Relaxed surfaces of HgMg2Te3 (Imm2)

Miller indices refer to the conventional cell with roughly a = 4.6 Å, b = 13.7 Å, c = 6.5 Å. A slab's termination, or an adsorbate's site, needn't be the most stable one. Unless it was free, the lattice is the bulk crystal's, which may come from another functional.

A (010) slab (2 Hg, 4 Mg and 6 Te atoms), relaxed in r2SCAN+rVV10 with the first 4 atoms held:
12
Lattice="4.5931 0 0 0 6.4382 0 0 0 25.7426" pbc="T T F"
Hg 0 0.001 11.723
Te 2.297 1.657 11.723
Mg 2.297 3.23 14.02
Te 0 4.801 14.041
Te 2.297 1.704 7
Mg 0 0.432 7.711
Mg 2.297 3.157 9.344
Te 0 4.743 9.442
Te 2.297 1.527 16.216
Mg 0 6.385 16.38
Hg 2.297 3.7 17.958
Te 0 4.99 18.785

A (100) slab (5 Hg, 10 Mg and 15 Te atoms), relaxed in r2SCAN+rVV10:
30
Lattice="6.4382 0 0 0 13.7192 0 0 0 23.5063" pbc="T T F"
Te 4.829 6.86 6.876
Te 4.746 2.323 6.983
Te 4.746 11.396 6.983
Mg 6.103 4.579 7.69
Mg 6.103 9.14 7.69
Hg 6.017 0 7.764
Hg 3.478 6.86 9.321
Mg 3.358 2.303 9.379
Mg 3.358 11.417 9.379
Te 1.782 0 9.474
Te 1.732 4.572 9.477
Te 1.732 9.147 9.477
Hg 0.095 0 11.753
Te 4.885 2.329 11.753
Mg 0.142 4.563 11.753
Te 4.974 6.86 11.753
Mg 0.142 9.156 11.753
Te 4.885 11.39 11.753
Te 1.782 0 14.033
Te 1.732 4.572 14.029
Te 1.732 9.147 14.029
Mg 3.358 2.303 14.128
Mg 3.358 11.417 14.128
Hg 3.478 6.86 14.185
Hg 6.017 0 15.742
Mg 6.103 4.579 15.816
Mg 6.103 9.14 15.816
Te 4.746 2.323 16.523
Te 4.746 11.396 16.523
Te 4.829 6.86 16.631

A (132) slab (5 Hg, 10 Mg and 15 Te atoms), relaxed in r2SCAN+rVV10 with the first 6 atoms held:
30
Lattice="7.9178 0 0 -0.0469 11.2177 0 0 0 23.5245" pbc="T T F"
Te 1.293 4.74 11.728
Hg 3.968 0.049 11.764
Te 6.642 1.001 11.76
Mg 6.596 3.783 11.776
Mg 1.284 7.522 11.766
Te 3.914 8.436 11.797
Te 4.008 8.399 6.923
Te 6.723 0.833 7.032
Te 1.47 4.636 7.016
Mg 1.652 7.262 7.728
Hg 7.014 3.47 7.81
Mg 4.276 10.986 7.757
Hg 5.134 7.577 9.34
Mg 7.885 0.037 9.415
Mg 2.606 3.801 9.401
Te 2.589 1.008 9.467
Te 5.23 4.725 9.547
Te 7.876 8.467 9.504
Te 5.258 4.75 14.026
Te 7.844 8.507 13.977
Mg 7.887 0.083 14.126
Te 2.593 1.021 14.051
Mg 5.231 7.534 14.137
Hg 2.507 3.883 14.175
Mg 6.948 3.548 15.806
Hg 1.704 7.302 15.752
Mg 4.306 11.043 15.768
Te 6.731 0.927 16.488
Te 4.105 8.42 16.507
Te 1.4 4.682 16.609

A (130) slab (10 Hg, 20 Mg and 30 Te atoms), relaxed in r2SCAN+rVV10:
60
Lattice="6.4382 0 0 0 19.4445 0 0 0 30.5379" pbc="T T F"
Hg 0.063 6.562 8.551
Te 4.607 1.733 8.729
Te 1.885 4.656 8.688
Te 4.58 8.361 8.733
Te 1.578 11.071 8.674
Te 4.909 14.748 8.676
Te 1.68 17.786 8.844
Mg 0.001 0.139 9.885
Mg 0.053 12.938 9.917
Hg 3.299 12.865 9.855
Hg 6.264 3.418 10.212
Mg 3.192 0.016 10.394
Mg 3.248 6.492 10.351
Mg 6.428 9.629 10.45
Mg 0.047 16.237 10.42
Te 1.532 1.637 12
Te 1.599 8.004 12.036
Te 4.887 11.389 12.001
Te 1.589 14.446 11.979
Te 4.884 17.916 12.041
Te 4.804 4.971 12.097
Mg 3.232 16.153 13.472
Mg 3.208 3.249 13.562
Hg 3.157 9.69 13.644
Mg 0.02 6.483 13.716
Mg 0.023 12.924 13.702
Hg 0.068 0.042 13.844
Te 1.554 4.755 15.244
Te 4.803 14.589 15.187
Te 1.718 17.712 15.242
Te 4.773 1.713 15.294
Te 4.938 8.2 15.296
Te 1.584 11.323 15.351
Hg 3.288 6.425 16.694
Mg 3.242 12.988 16.836
Mg 3.239 19.429 16.822
Hg 6.376 16.222 16.894
Mg 6.427 3.218 16.976
Mg 0.013 9.759 17.066
Te 1.585 1.497 18.441
Te 4.751 4.831 18.538
Te 1.665 7.995 18.496
Te 1.668 14.522 18.537
Te 4.818 17.908 18.502
Te 4.809 11.466 18.559
Mg 6.411 6.452 20.144
Mg 3.266 9.674 20.118
Mg 3.209 16.283 20.088
Mg 0.029 19.42 20.186
Hg 3.045 3.049 20.326
Mg 3.272 12.974 20.621
Mg 3.22 6.329 20.653
Hg 0.079 13.047 20.683
Te 4.899 8.126 21.694
Te 5.104 1.811 21.849
Te 1.388 4.734 21.809
Te 1.361 17.551 21.804
Te 1.69 11.164 21.862
Te 4.797 14.841 21.864
Hg 3.282 19.349 21.987
